Relaxed structures from a DFT study of these cases:
- a 2-atom Ag cluster on Cu(100)
- a single Ag adatom on Cu(100)
- a 3-atom Ag cluster on Cu(100)
- a 4-atom Ag cluster on Cu(100)
- a 5-atom Ag cluster on Cu(100)
- a 6-atom Ag cluster on Cu(100)

They can include metastable forms and reference structures, such as a clean host or a free molecule. Learned potentials proposed many of the starting structures, and made any amorphous part.

A slab (AgCu80), relaxed in r2SCAN+rVV10 with the first 32 atoms held:
81
Lattice="10.0709 0 0 0 10.0709 0 0 0 25.6" pbc="T T F"
Cu 0 0 2
Cu 2.518 0 2
Cu 5.035 0 2
Cu 7.553 0 2
Cu 0 2.518 2
Cu 2.518 2.518 2
Cu 5.035 2.518 2
Cu 7.553 2.518 2
Cu 0 5.035 2
Cu 2.518 5.035 2
Cu 5.035 5.035 2
Cu 7.553 5.035 2
Cu 0 7.553 2
Cu 2.518 7.553 2
Cu 5.035 7.553 2
Cu 7.553 7.553 2
Cu 1.259 1.259 3.78
Cu 3.777 1.259 3.78
Cu 6.294 1.259 3.78
Cu 8.812 1.259 3.78
Cu 1.259 3.777 3.78
Cu 3.777 3.777 3.78
Cu 6.294 3.777 3.78
Cu 8.812 3.777 3.78
Cu 1.259 6.294 3.78
Cu 3.777 6.294 3.78
Cu 6.294 6.294 3.78
Cu 8.812 6.294 3.78
Cu 1.259 8.812 3.78
Cu 3.777 8.812 3.78
Cu 6.294 8.812 3.78
Cu 8.812 8.812 3.78
Cu 0.002 0.002 5.566
Cu 2.519 0.001 5.565
Cu 5.034 0.001 5.565
Cu 7.551 0.002 5.566
Cu 0.001 2.519 5.565
Cu 2.517 2.517 5.569
Cu 5.036 2.517 5.569
Cu 7.552 2.519 5.565
Cu 0.001 5.034 5.565
Cu 2.517 5.037 5.569
Cu 5.037 5.037 5.569
Cu 7.552 5.034 5.565
Cu 0.002 7.551 5.566
Cu 2.519 7.552 5.565
Cu 5.035 7.552 5.565
Cu 7.551 7.551 5.566
Cu 8.812 8.811 7.336
Cu 1.253 1.253 7.36
Cu 3.776 1.259 7.353
Cu 6.3 1.253 7.36
Cu 8.812 1.256 7.352
Cu 1.259 3.777 7.354
Cu 3.777 3.777 7.358
Cu 6.294 3.777 7.354
Cu 8.812 3.776 7.351
Cu 1.253 6.3 7.36
Cu 3.777 6.294 7.354
Cu 6.301 6.3 7.361
Cu 8.812 6.297 7.352
Cu 1.256 8.812 7.352
Cu 3.777 8.812 7.351
Cu 6.298 8.812 7.353
Cu 0.015 0.014 9.106
Cu 7.539 0.015 9.106
Cu 2.516 2.516 9.083
Cu 5.037 2.516 9.083
Cu 7.555 2.525 9.083
Cu 10.069 2.525 9.083
Cu 2.516 5.038 9.083
Cu 5.037 5.037 9.083
Cu 7.556 5.028 9.084
Cu 10.069 5.028 9.083
Cu 0.015 7.538 9.107
Cu 7.538 7.538 9.108
Cu 2.525 7.556 9.083
Cu 5.027 7.556 9.083
Cu 2.525 10.069 9.083
Cu 5.028 10.069 9.083
Ag 8.812 8.809 10.946

A slab (AgCu80), relaxed in RPBE with the first 32 atoms held:
81
Lattice="10.3891 0 0 0 10.3891 0 0 0 26.409" pbc="T T F"
Cu 0 0 2.063
Cu 2.598 0 2.063
Cu 5.194 0 2.063
Cu 7.792 0 2.063
Cu 0 2.598 2.063
Cu 2.598 2.598 2.063
Cu 5.194 2.598 2.063
Cu 7.792 2.598 2.063
Cu 0 5.194 2.063
Cu 2.598 5.194 2.063
Cu 5.194 5.194 2.063
Cu 7.792 5.194 2.063
Cu 0 7.792 2.063
Cu 2.598 7.792 2.063
Cu 5.194 7.792 2.063
Cu 7.792 7.792 2.063
Cu 1.299 1.299 3.9
Cu 3.896 1.299 3.9
Cu 6.493 1.299 3.9
Cu 9.091 1.299 3.9
Cu 1.299 3.896 3.9
Cu 3.896 3.896 3.9
Cu 6.493 3.896 3.9
Cu 9.091 3.896 3.9
Cu 1.299 6.493 3.9
Cu 3.896 6.493 3.9
Cu 6.493 6.493 3.9
Cu 9.091 6.493 3.9
Cu 1.299 9.091 3.9
Cu 3.896 9.091 3.9
Cu 6.493 9.091 3.9
Cu 9.091 9.091 3.9
Cu 0.004 0.004 5.737
Cu 2.599 0.001 5.735
Cu 5.193 0.001 5.736
Cu 7.788 0.004 5.737
Cu 0.001 2.599 5.735
Cu 2.594 2.594 5.74
Cu 5.198 2.594 5.74
Cu 7.791 2.599 5.735
Cu 0.001 5.193 5.736
Cu 2.594 5.198 5.74
Cu 5.198 5.198 5.741
Cu 7.791 5.193 5.736
Cu 0.004 7.788 5.737
Cu 2.599 7.791 5.735
Cu 5.193 7.791 5.736
Cu 7.788 7.788 5.737
Cu 1.291 1.291 7.589
Cu 3.896 1.3 7.579
Cu 6.501 1.291 7.589
Cu 9.091 1.295 7.577
Cu 1.3 3.896 7.579
Cu 3.896 3.896 7.579
Cu 6.492 3.896 7.579
Cu 9.091 3.896 7.575
Cu 1.291 6.501 7.589
Cu 3.896 6.492 7.579
Cu 6.501 6.501 7.589
Cu 9.091 6.497 7.577
Cu 1.295 9.091 7.577
Cu 3.896 9.091 7.575
Cu 6.497 9.091 7.577
Cu 9.091 9.091 7.556
Cu 0.014 0.014 9.388
Cu 2.602 -0.001 9.353
Cu 5.19 -0.001 9.353
Cu 7.778 0.014 9.388
Cu -0.001 2.602 9.353
Cu 2.596 2.596 9.354
Cu 5.196 2.596 9.354
Cu 7.793 2.602 9.353
Cu -0.001 5.19 9.353
Cu 2.596 5.196 9.354
Cu 5.196 5.196 9.354
Cu 7.793 5.19 9.353
Cu 0.014 7.778 9.388
Cu 2.602 7.793 9.353
Cu 5.19 7.793 9.353
Cu 7.778 7.778 9.388
Ag 9.091 9.091 11.303

A slab (AgCu80), relaxed in PBEsol with the first 32 atoms held:
81
Lattice="10.08 0 0 0 10.08 0 0 0 25.623" pbc="T T F"
Cu 0 0 2.002
Cu 2.52 0 2.002
Cu 5.04 0 2.002
Cu 7.56 0 2.002
Cu 0 2.52 2.002
Cu 2.52 2.52 2.002
Cu 5.04 2.52 2.002
Cu 7.56 2.52 2.002
Cu 0 5.04 2.002
Cu 2.52 5.04 2.002
Cu 5.04 5.04 2.002
Cu 7.56 5.04 2.002
Cu 0 7.56 2.002
Cu 2.52 7.56 2.002
Cu 5.04 7.56 2.002
Cu 7.56 7.56 2.002
Cu 1.26 1.26 3.783
Cu 3.78 1.26 3.783
Cu 6.3 1.26 3.783
Cu 8.82 1.26 3.783
Cu 1.26 3.78 3.783
Cu 3.78 3.78 3.783
Cu 6.3 3.78 3.783
Cu 8.82 3.78 3.783
Cu 1.26 6.3 3.783
Cu 3.78 6.3 3.783
Cu 6.3 6.3 3.783
Cu 8.82 6.3 3.783
Cu 1.26 8.82 3.783
Cu 3.78 8.82 3.783
Cu 6.3 8.82 3.783
Cu 8.82 8.82 3.783
Cu 0.003 0.003 5.568
Cu 2.522 0.001 5.566
Cu 5.039 0.001 5.566
Cu 7.557 0.003 5.568
Cu 0.001 2.522 5.566
Cu 2.518 2.518 5.571
Cu 5.042 2.518 5.571
Cu 7.559 2.522 5.566
Cu 0.001 5.039 5.566
Cu 2.518 5.042 5.571
Cu 5.042 5.042 5.571
Cu 7.559 5.039 5.566
Cu 0.003 7.557 5.568
Cu 2.522 7.559 5.566
Cu 5.039 7.559 5.566
Cu 7.557 7.557 5.568
Cu 8.82 8.82 7.339
Cu 1.255 1.255 7.362
Cu 3.78 1.261 7.356
Cu 6.305 1.255 7.362
Cu 8.82 1.258 7.354
Cu 1.261 3.78 7.356
Cu 3.78 3.78 7.357
Cu 6.299 3.78 7.356
Cu 8.82 3.78 7.353
Cu 1.255 6.305 7.362
Cu 3.78 6.299 7.356
Cu 6.305 6.305 7.363
Cu 8.82 6.302 7.354
Cu 1.258 8.82 7.354
Cu 3.78 8.82 7.353
Cu 6.303 8.82 7.354
Cu 0.018 0.018 9.108
Cu 2.526 -0.001 9.083
Cu 5.035 -0.001 9.083
Cu 7.542 0.018 9.108
Cu -0.001 2.526 9.083
Cu 2.519 2.519 9.082
Cu 5.041 2.519 9.082
Cu 7.561 2.526 9.083
Cu -0.001 5.034 9.083
Cu 2.519 5.041 9.082
Cu 5.041 5.041 9.082
Cu 7.561 5.034 9.083
Cu 0.018 7.542 9.108
Cu 7.542 7.542 9.108
Cu 2.526 7.561 9.083
Cu 5.034 7.561 9.083
Ag 8.82 8.82 10.924

A slab (Ag2Cu80), relaxed in r2SCAN+rVV10 with the first 32 atoms held:
82
Lattice="10.0709 0 0 0 10.0709 0 0 0 25.6" pbc="T T F"
Cu 0 0 2
Cu 2.518 0 2
Cu 5.035 0 2
Cu 7.553 0 2
Cu 0 2.518 2
Cu 2.518 2.518 2
Cu 5.035 2.518 2
Cu 7.553 2.518 2
Cu 0 5.035 2
Cu 2.518 5.035 2
Cu 5.035 5.035 2
Cu 7.553 5.035 2
Cu 0 7.553 2
Cu 2.518 7.553 2
Cu 5.035 7.553 2
Cu 7.553 7.553 2
Cu 1.259 1.259 3.78
Cu 3.777 1.259 3.78
Cu 6.294 1.259 3.78
Cu 8.812 1.259 3.78
Cu 1.259 3.777 3.78
Cu 3.777 3.777 3.78
Cu 6.294 3.777 3.78
Cu 8.812 3.777 3.78
Cu 1.259 6.294 3.78
Cu 3.777 6.294 3.78
Cu 6.294 6.294 3.78
Cu 8.812 6.294 3.78
Cu 1.259 8.812 3.78
Cu 3.777 8.812 3.78
Cu 6.294 8.812 3.78
Cu 8.812 8.812 3.78
Cu 0.001 -0.001 5.567
Cu 7.553 -0.001 5.567
Cu 0.002 2.518 5.56
Cu 2.519 2.518 5.566
Cu 5.035 2.518 5.566
Cu 7.551 2.518 5.56
Cu 0.001 5.037 5.567
Cu 2.515 5.04 5.569
Cu 5.038 5.04 5.569
Cu 7.553 5.037 5.567
Cu 0.003 7.553 5.563
Cu 2.517 7.553 5.566
Cu 5.036 7.553 5.566
Cu 7.551 7.553 5.563
Cu 2.515 10.067 5.569
Cu 5.038 10.067 5.569
Cu 8.812 1.258 7.344
Cu 8.812 3.777 7.344
Cu 1.258 1.257 7.353
Cu 3.777 1.26 7.356
Cu 6.295 1.257 7.353
Cu 1.258 3.779 7.353
Cu 3.777 3.776 7.356
Cu 6.295 3.779 7.353
Cu 1.247 6.304 7.368
Cu 3.777 6.295 7.353
Cu 6.306 6.304 7.368
Cu 8.812 6.304 7.351
Cu 1.247 8.803 7.368
Cu 3.777 8.812 7.353
Cu 6.306 8.803 7.368
Cu 8.812 8.803 7.351
Cu 0.019 0.032 9.097
Cu 7.535 0.032 9.097
Cu 2.514 2.518 9.083
Cu 5.039 2.518 9.083
Cu 7.555 2.518 9.085
Cu 10.069 2.518 9.085
Cu 0.019 5.003 9.097
Cu 2.522 5.037 9.086
Cu 5.032 5.037 9.086
Cu 7.535 5.003 9.097
Cu 2.53 7.553 9.091
Cu 5.023 7.553 9.092
Cu 2.521 10.069 9.086
Cu 5.032 10.069 9.086
Cu 0.031 7.553 9.162
Cu 7.522 7.553 9.162
Ag 8.812 6.178 10.997
Ag 8.812 8.928 10.996

A slab (Ag2Cu80), relaxed in RPBE with the first 32 atoms held:
82
Lattice="10.3891 0 0 0 10.3891 0 0 0 26.409" pbc="T T F"
Cu 0 0 2.063
Cu 2.598 0 2.063
Cu 5.194 0 2.063
Cu 7.792 0 2.063
Cu 0 2.598 2.063
Cu 2.598 2.598 2.063
Cu 5.194 2.598 2.063
Cu 7.792 2.598 2.063
Cu 0 5.194 2.063
Cu 2.598 5.194 2.063
Cu 5.194 5.194 2.063
Cu 7.792 5.194 2.063
Cu 0 7.792 2.063
Cu 2.598 7.792 2.063
Cu 5.194 7.792 2.063
Cu 7.792 7.792 2.063
Cu 1.299 1.299 3.9
Cu 3.896 1.299 3.9
Cu 6.493 1.299 3.9
Cu 9.091 1.299 3.9
Cu 1.299 3.896 3.9
Cu 3.896 3.896 3.9
Cu 6.493 3.896 3.9
Cu 9.091 3.896 3.9
Cu 1.299 6.493 3.9
Cu 3.896 6.493 3.9
Cu 6.493 6.493 3.9
Cu 9.091 6.493 3.9
Cu 1.299 9.091 3.9
Cu 3.896 9.091 3.9
Cu 6.493 9.091 3.9
Cu 9.091 9.091 3.9
Cu 0.001 -0.001 5.738
Cu 7.791 -0.001 5.738
Cu 0.002 2.597 5.732
Cu 2.597 2.597 5.738
Cu 5.196 2.597 5.738
Cu 7.79 2.598 5.732
Cu 0.001 5.196 5.738
Cu 2.593 5.2 5.741
Cu 5.199 5.2 5.741
Cu 7.791 5.196 5.738
Cu 0.004 7.792 5.733
Cu 2.595 7.792 5.738
Cu 5.197 7.792 5.739
Cu 7.788 7.792 5.733
Cu 2.593 10.384 5.74
Cu 5.199 10.384 5.741
Cu 1.294 1.292 7.579
Cu 3.896 1.3 7.576
Cu 6.498 1.292 7.579
Cu 9.091 1.294 7.567
Cu 1.294 3.902 7.579
Cu 3.896 3.895 7.576
Cu 6.498 3.902 7.58
Cu 9.091 3.9 7.567
Cu 1.28 6.505 7.597
Cu 3.896 6.493 7.574
Cu 6.512 6.506 7.597
Cu 9.091 6.505 7.57
Cu 1.28 9.078 7.597
Cu 3.896 9.091 7.573
Cu 6.512 9.078 7.597
Cu 9.091 9.078 7.57
Cu 2.595 2.597 9.348
Cu 5.197 2.597 9.348
Cu 7.794 2.597 9.347
Cu 10.387 2.597 9.347
Cu 0.011 0.025 9.377
Cu 7.782 0.025 9.378
Cu 0.011 5.17 9.378
Cu 2.6 5.197 9.35
Cu 5.191 5.197 9.35
Cu 7.782 5.17 9.378
Cu 2.609 7.792 9.355
Cu 5.183 7.792 9.355
Cu 2.6 10.387 9.35
Cu 5.191 10.387 9.35
Cu 0.021 7.792 9.451
Cu 7.771 7.792 9.451
Ag 9.091 6.377 11.37
Ag 9.091 9.207 11.37

A slab (Ag2Cu80), relaxed in PBEsol with the first 32 atoms held:
82
Lattice="10.08 0 0 0 10.08 0 0 0 25.623" pbc="T T F"
Cu 0 0 2.002
Cu 2.52 0 2.002
Cu 5.04 0 2.002
Cu 7.56 0 2.002
Cu 0 2.52 2.002
Cu 2.52 2.52 2.002
Cu 5.04 2.52 2.002
Cu 7.56 2.52 2.002
Cu 0 5.04 2.002
Cu 2.52 5.04 2.002
Cu 5.04 5.04 2.002
Cu 7.56 5.04 2.002
Cu 0 7.56 2.002
Cu 2.52 7.56 2.002
Cu 5.04 7.56 2.002
Cu 7.56 7.56 2.002
Cu 1.26 1.26 3.783
Cu 3.78 1.26 3.783
Cu 6.3 1.26 3.783
Cu 8.82 1.26 3.783
Cu 1.26 3.78 3.783
Cu 3.78 3.78 3.783
Cu 6.3 3.78 3.783
Cu 8.82 3.78 3.783
Cu 1.26 6.3 3.783
Cu 3.78 6.3 3.783
Cu 6.3 6.3 3.783
Cu 8.82 6.3 3.783
Cu 1.26 8.82 3.783
Cu 3.78 8.82 3.783
Cu 6.3 8.82 3.783
Cu 8.82 8.82 3.783
Cu 0.002 2.52 5.563
Cu 2.521 2.52 5.568
Cu 5.04 2.52 5.568
Cu 7.559 2.52 5.563
Cu 0 5.041 5.569
Cu 2.517 5.044 5.571
Cu 5.043 5.044 5.571
Cu 7.56 5.041 5.569
Cu 0.002 7.56 5.565
Cu 2.519 7.56 5.568
Cu 5.042 7.56 5.568
Cu 7.558 7.56 5.565
Cu 0 10.079 5.569
Cu 2.517 10.076 5.57
Cu 5.043 10.076 5.571
Cu 7.56 10.079 5.569
Cu 8.82 1.258 7.346
Cu 8.82 3.782 7.346
Cu 1.259 1.257 7.354
Cu 3.78 1.261 7.355
Cu 6.301 1.257 7.354
Cu 1.259 3.783 7.354
Cu 3.78 3.779 7.355
Cu 6.301 3.783 7.354
Cu 1.248 6.309 7.369
Cu 3.78 6.3 7.352
Cu 6.313 6.309 7.369
Cu 8.82 6.309 7.353
Cu 1.248 8.811 7.369
Cu 3.78 8.82 7.352
Cu 6.313 8.811 7.369
Cu 8.82 8.811 7.353
Cu 0.018 0.031 9.099
Cu 7.542 0.032 9.099
Cu 2.517 2.52 9.078
Cu 5.043 2.52 9.079
Cu 7.562 2.52 9.082
Cu 10.078 2.52 9.082
Cu 0.018 5.009 9.099
Cu 2.524 5.042 9.082
Cu 5.036 5.042 9.082
Cu 7.542 5.009 9.099
Cu 2.533 7.56 9.086
Cu 5.027 7.56 9.086
Cu 2.524 10.079 9.081
Cu 5.036 10.079 9.081
Cu 0.032 7.56 9.162
Cu 7.528 7.56 9.162
Ag 8.82 6.194 10.982
Ag 8.82 8.926 10.983

A slab (Ag3Cu80), relaxed in r2SCAN+rVV10 with the first 32 atoms held:
83
Lattice="10.0709 0 0 0 10.0709 0 0 0 25.6" pbc="T T F"
Cu 0 0 2
Cu 2.518 0 2
Cu 5.035 0 2
Cu 7.553 0 2
Cu 0 2.518 2
Cu 2.518 2.518 2
Cu 5.035 2.518 2
Cu 7.553 2.518 2
Cu 0 5.035 2
Cu 2.518 5.035 2
Cu 5.035 5.035 2
Cu 7.553 5.035 2
Cu 0 7.553 2
Cu 2.518 7.553 2
Cu 5.035 7.553 2
Cu 7.553 7.553 2
Cu 1.259 1.259 3.78
Cu 3.777 1.259 3.78
Cu 6.294 1.259 3.78
Cu 8.812 1.259 3.78
Cu 1.259 3.777 3.78
Cu 3.777 3.777 3.78
Cu 6.294 3.777 3.78
Cu 8.812 3.777 3.78
Cu 1.259 6.294 3.78
Cu 3.777 6.294 3.78
Cu 6.294 6.294 3.78
Cu 8.812 6.294 3.78
Cu 1.259 8.812 3.78
Cu 3.777 8.812 3.78
Cu 6.294 8.812 3.78
Cu 8.812 8.812 3.78
Cu -0.001 -0.001 5.569
Cu 7.555 0.001 5.564
Cu 2.521 2.521 5.565
Cu 5.035 2.516 5.564
Cu 7.552 2.516 5.561
Cu 10.069 2.516 5.563
Cu 2.516 5.035 5.564
Cu 5.037 5.037 5.566
Cu 7.553 5.037 5.568
Cu 10.067 5.04 5.572
Cu 0.001 7.555 5.564
Cu 2.516 7.552 5.561
Cu 5.037 7.553 5.568
Cu 7.553 7.553 5.56
Cu 2.516 10.069 5.563
Cu 5.04 10.067 5.572
Cu 1.264 1.264 7.343
Cu 6.294 3.776 7.348
Cu 8.812 3.777 7.345
Cu 3.776 6.294 7.348
Cu 3.777 8.812 7.345
Cu 3.782 1.256 7.357
Cu 6.298 1.251 7.36
Cu 8.803 1.254 7.355
Cu 1.256 3.782 7.357
Cu 3.774 3.774 7.355
Cu 1.251 6.298 7.36
Cu 6.303 6.303 7.361
Cu 8.806 6.31 7.36
Cu 1.254 8.803 7.355
Cu 6.31 8.806 7.36
Cu 8.808 8.808 7.356
Cu 0.038 0.038 9.073
Cu 5.012 0.008 9.107
Cu 7.552 0.046 9.147
Cu 2.516 2.516 9.081
Cu 5.04 2.519 9.083
Cu 7.554 2.526 9.089
Cu 10.068 2.52 9.085
Cu 0.008 5.012 9.107
Cu 2.519 5.04 9.083
Cu 5.029 5.029 9.081
Cu 7.531 4.999 9.094
Cu 4.999 7.531 9.094
Cu 0.045 7.552 9.147
Cu 2.526 7.554 9.089
Cu 2.52 10.068 9.085
Cu 7.546 7.546 9.159
Ag 8.774 6.204 11.002
Ag 6.204 8.774 11.002
Ag 8.956 8.956 11.039

A slab (Ag3Cu80), relaxed in r2SCAN+rVV10 with the first 32 atoms held:
83
Lattice="10.0709 0 0 0 10.0709 0 0 0 25.6" pbc="T T F"
Cu 0 0 2
Cu 2.518 0 2
Cu 5.035 0 2
Cu 7.553 0 2
Cu 0 2.518 2
Cu 2.518 2.518 2
Cu 5.035 2.518 2
Cu 7.553 2.518 2
Cu 0 5.035 2
Cu 2.518 5.035 2
Cu 5.035 5.035 2
Cu 7.553 5.035 2
Cu 0 7.553 2
Cu 2.518 7.553 2
Cu 5.035 7.553 2
Cu 7.553 7.553 2
Cu 1.259 1.259 3.78
Cu 3.777 1.259 3.78
Cu 6.294 1.259 3.78
Cu 8.812 1.259 3.78
Cu 1.259 3.777 3.78
Cu 3.777 3.777 3.78
Cu 6.294 3.777 3.78
Cu 8.812 3.777 3.78
Cu 1.259 6.294 3.78
Cu 3.777 6.294 3.78
Cu 6.294 6.294 3.78
Cu 8.812 6.294 3.78
Cu 1.259 8.812 3.78
Cu 3.777 8.812 3.78
Cu 6.294 8.812 3.78
Cu 8.812 8.812 3.78
Cu 0.003 -0.001 5.563
Cu 2.524 0.005 5.57
Cu 5.029 0.005 5.57
Cu 7.55 -0.001 5.563
Cu 0.004 2.516 5.56
Cu 2.523 2.518 5.566
Cu 5.03 2.518 5.566
Cu 7.549 2.516 5.56
Cu 0.004 5.038 5.56
Cu 2.523 5.036 5.566
Cu 5.03 5.036 5.566
Cu 7.549 5.038 5.56
Cu 2.524 7.548 5.57
Cu 5.029 7.549 5.57
Cu 0.003 7.554 5.563
Cu 7.55 7.554 5.563
Cu 8.812 1.257 7.34
Cu 1.268 3.776 7.339
Cu 6.285 3.776 7.339
Cu 8.812 3.776 7.322
Cu 8.812 6.296 7.34
Cu 1.26 8.812 7.35
Cu 8.812 8.812 7.349
Cu 1.269 1.266 7.356
Cu 3.777 1.284 7.389
Cu 6.285 1.266 7.356
Cu 3.777 3.776 7.374
Cu 1.269 6.288 7.356
Cu 3.776 6.269 7.389
Cu 6.285 6.288 7.356
Cu 3.776 8.812 7.354
Cu 6.293 8.812 7.35
Cu 7.585 2.496 9.078
Cu 10.04 2.496 9.078
Cu 7.585 5.058 9.078
Cu 10.039 5.058 9.078
Cu -0.001 7.556 9.076
Cu 2.518 7.563 9.089
Cu 5.035 7.563 9.089
Cu 7.554 7.556 9.076
Cu -0.001 10.068 9.076
Cu 2.518 10.061 9.088
Cu 5.035 10.061 9.088
Cu 7.554 10.068 9.076
Cu 2.49 2.492 9.161
Cu 5.064 2.492 9.161
Cu 2.49 5.061 9.161
Cu 5.064 5.061 9.161
Ag 1.049 3.777 11.006
Ag 6.504 3.777 11.006
Ag 3.777 3.777 11.05

A slab (Ag3Cu80), relaxed in r2SCAN+rVV10 with the first 32 atoms held:
83
Lattice="10.0709 0 0 0 10.0709 0 0 0 25.6" pbc="T T F"
Cu 0 0 2
Cu 2.518 0 2
Cu 5.035 0 2
Cu 7.553 0 2
Cu 0 2.518 2
Cu 2.518 2.518 2
Cu 5.035 2.518 2
Cu 7.553 2.518 2
Cu 0 5.035 2
Cu 2.518 5.035 2
Cu 5.035 5.035 2
Cu 7.553 5.035 2
Cu 0 7.553 2
Cu 2.518 7.553 2
Cu 5.035 7.553 2
Cu 7.553 7.553 2
Cu 1.259 1.259 3.78
Cu 3.777 1.259 3.78
Cu 6.294 1.259 3.78
Cu 8.812 1.259 3.78
Cu 1.259 3.777 3.78
Cu 3.777 3.777 3.78
Cu 6.294 3.777 3.78
Cu 8.812 3.777 3.78
Cu 1.259 6.294 3.78
Cu 3.777 6.294 3.78
Cu 6.294 6.294 3.78
Cu 8.812 6.294 3.78
Cu 1.259 8.812 3.78
Cu 3.777 8.812 3.78
Cu 6.294 8.812 3.78
Cu 8.812 8.812 3.78
Cu 2.518 0 5.562
Cu 5.037 0 5.571
Cu 7.553 0.006 5.561
Cu 10.07 0 5.571
Cu 0.002 2.517 5.564
Cu 2.518 2.523 5.57
Cu 5.034 2.517 5.564
Cu 7.553 2.516 5.561
Cu 0.001 5.035 5.564
Cu 2.518 5.032 5.567
Cu 5.035 5.035 5.564
Cu 7.553 5.033 5.564
Cu 2.518 7.548 5.564
Cu 0.004 7.555 5.562
Cu 5.031 7.555 5.562
Cu 7.553 7.555 5.556
Cu 6.292 3.775 7.344
Cu 8.815 3.776 7.344
Cu 6.296 6.303 7.34
Cu 8.811 6.303 7.34
Cu 1.258 8.809 7.349
Cu 3.777 8.809 7.349
Cu 6.3 8.816 7.346
Cu 8.807 8.816 7.346
Cu 1.258 1.259 7.353
Cu 3.778 1.259 7.354
Cu 6.301 1.255 7.36
Cu 8.806 1.255 7.359
Cu 1.256 3.78 7.366
Cu 3.779 3.78 7.366
Cu 1.255 6.289 7.357
Cu 3.78 6.289 7.356
Cu 0.027 0.017 9.096
Cu 5.01 0.015 9.097
Cu 2.518 2.513 9.083
Cu 5.04 2.519 9.085
Cu 7.553 2.534 9.09
Cu 10.067 2.52 9.085
Cu 2.518 5.039 9.088
Cu 5.054 5.032 9.108
Cu 7.553 5.007 9.07
Cu 10.052 5.032 9.109
Cu 0.035 7.528 9.099
Cu 5 7.527 9.098
Cu 2.518 7.553 9.087
Cu 7.553 7.563 9.088
Cu 2.518 10.067 9.085
Cu 7.553 0.049 9.153
Ag 6.175 8.777 11.003
Ag 8.933 8.783 11.002
Ag 7.566 6.306 11.257

A slab (Ag3Cu80), relaxed in RPBE with the first 32 atoms held:
83
Lattice="10.3891 0 0 0 10.3891 0 0 0 26.409" pbc="T T F"
Cu 0 0 2.063
Cu 2.598 0 2.063
Cu 5.194 0 2.063
Cu 7.792 0 2.063
Cu 0 2.598 2.063
Cu 2.598 2.598 2.063
Cu 5.194 2.598 2.063
Cu 7.792 2.598 2.063
Cu 0 5.194 2.063
Cu 2.598 5.194 2.063
Cu 5.194 5.194 2.063
Cu 7.792 5.194 2.063
Cu 0 7.792 2.063
Cu 2.598 7.792 2.063
Cu 5.194 7.792 2.063
Cu 7.792 7.792 2.063
Cu 1.299 1.299 3.9
Cu 3.896 1.299 3.9
Cu 6.493 1.299 3.9
Cu 9.091 1.299 3.9
Cu 1.299 3.896 3.9
Cu 3.896 3.896 3.9
Cu 6.493 3.896 3.9
Cu 9.091 3.896 3.9
Cu 1.299 6.493 3.9
Cu 3.896 6.493 3.9
Cu 6.493 6.493 3.9
Cu 9.091 6.493 3.9
Cu 1.299 9.091 3.9
Cu 3.896 9.091 3.9
Cu 6.493 9.091 3.9
Cu 9.091 9.091 3.9
Cu 0.003 0.001 5.736
Cu 2.604 0.006 5.743
Cu 5.188 0.006 5.743
Cu 7.789 0.001 5.736
Cu 0.004 2.595 5.732
Cu 2.603 2.597 5.737
Cu 5.189 2.597 5.737
Cu 7.789 2.595 5.732
Cu 0.004 5.197 5.732
Cu 2.603 5.196 5.737
Cu 5.189 5.196 5.737
Cu 7.789 5.197 5.732
Cu 0.003 7.791 5.736
Cu 2.604 7.786 5.743
Cu 5.188 7.786 5.743
Cu 7.789 7.791 5.736
Cu 1.31 1.311 7.586
Cu 3.896 1.331 7.62
Cu 6.482 1.311 7.586
Cu 9.091 1.304 7.572
Cu 1.31 3.896 7.56
Cu 3.896 3.896 7.595
Cu 6.482 3.896 7.56
Cu 9.091 3.896 7.55
Cu 1.31 6.481 7.586
Cu 3.896 6.461 7.62
Cu 6.482 6.481 7.586
Cu 9.091 6.488 7.572
Cu 1.3 9.091 7.572
Cu 3.896 9.091 7.576
Cu 6.492 9.091 7.572
Cu 9.091 9.091 7.57
Cu -0.001 7.795 9.341
Cu 7.793 7.795 9.342
Cu -0.001 10.387 9.341
Cu 7.793 10.387 9.342
Cu 2.573 2.58 9.443
Cu 5.219 2.58 9.443
Cu 7.818 2.584 9.359
Cu 10.363 2.584 9.359
Cu 2.573 5.211 9.444
Cu 5.219 5.212 9.444
Cu 7.818 5.208 9.359
Cu 10.363 5.208 9.359
Cu 2.597 7.801 9.354
Cu 5.195 7.801 9.354
Cu 2.597 10.38 9.355
Cu 5.195 10.38 9.355
Ag 1.109 3.896 11.368
Ag 3.897 3.895 11.422
Ag 6.684 3.896 11.367
